Relaxed crystal structures

LiMgSn4 (I4/mcm), relaxed in r2SCAN:
{"group": "I4/mcm", "cell": {"a": 6.711, "c": 12.942}, "sites": [["Li", "4c", 0, 0, 0], ["Mg", "4a", 0, 0, 0.25], ["Sn", "16l", 0.1616, 0.6616, 0.1159]]}

LiCaSn4 (P4/mmm), relaxed in r2SCAN:
{"group": "P4/mmm", "cell": {"a": 4.614, "c": 13.972}, "sites": [["Li", "1a", 0, 0, 0], ["Li", "1c", 0.5, 0.5, 0], ["Ca", "2g", 0, 0, 0.3272], ["Sn", "4i", 0, 0.5, 0.1463], ["Sn", "2h", 0.5, 0.5, 0.3195], ["Sn", "2e", 0, 0.5, 0.5]]}

LiMgSn4 (P4/mmm), relaxed in r2SCAN:
{"group": "P4/mmm", "cell": {"a": 4.596, "c": 13.568}, "sites": [["Li", "1a", 0, 0, 0], ["Li", "1c", 0.5, 0.5, 0], ["Mg", "2g", 0, 0, 0.3204], ["Sn", "4i", 0, 0.5, 0.1497], ["Sn", "2h", 0.5, 0.5, 0.3238], ["Sn", "2e", 0, 0.5, 0.5]]}

LiInSn4 (P4/mmm), relaxed in r2SCAN:
{"group": "P4/mmm", "cell": {"a": 4.356, "c": 16.628}, "sites": [["Li", "1a", 0, 0, 0], ["Li", "1c", 0.5, 0.5, 0], ["In", "2g", 0, 0, 0.3524], ["Sn", "4i", 0, 0.5, 0.1316], ["Sn", "2h", 0.5, 0.5, 0.2696], ["Sn", "2e", 0, 0.5, 0.5]]}

LiCdSn4 (P4/mmm), relaxed in r2SCAN:
{"group": "P4/mmm", "cell": {"a": 4.473, "c": 14.763}, "sites": [["Li", "1a", 0, 0, 0], ["Li", "1c", 0.5, 0.5, 0], ["Cd", "2g", 0, 0, 0.3346], ["Sn", "4i", 0, 0.5, 0.14], ["Sn", "2h", 0.5, 0.5, 0.3036], ["Sn", "2e", 0, 0.5, 0.5]]}

BaInSn4 (P6/mmm), relaxed in r2SCAN:
{"group": "P6/mmm", "cell": {"a": 5.379, "c": 7.306}, "sites": [["Ba", "1a", 0, 0, 0], ["In", "1b", 0, 0, 0.5], ["Sn", "4h", "1/3", "2/3", 0.2962]]}

LiMgSn4 (P4/mmm), relaxed in PBE:
{"group": "P4/mmm", "cell": {"a": 4.686, "c": 13.365}, "sites": [["Li", "1a", 0, 0, 0], ["Li", "1c", 0.5, 0.5, 0], ["Mg", "2g", 0, 0, 0.3202], ["Sn", "4i", 0, 0.5, 0.1471], ["Sn", "2h", 0.5, 0.5, 0.3227], ["Sn", "2e", 0, 0.5, 0.5]]}

MgInSn4 (Pmmm), relaxed in r2SCAN:
{"group": "Pmmm", "cell": {"a": 3.583, "b": 10.388, "c": 4.219}, "sites": [["Mg", "1a", 0, 0, 0], ["In", "1h", 0.5, 0.5, 0.5], ["Sn", "2m", 0, 0.3125, 0], ["Sn", "2p", 0.5, 0.1527, 0.5]]}

LiMgSn4 (Pmmm), relaxed in r2SCAN:
{"group": "Pmmm", "cell": {"a": 3.459, "b": 9.787, "c": 4.296}, "sites": [["Mg", "1a", 0, 0, 0], ["Li", "1h", 0.5, 0.5, 0.5], ["Sn", "2m", 0, 0.3419, 0], ["Sn", "2p", 0.5, 0.1696, 0.5]]}
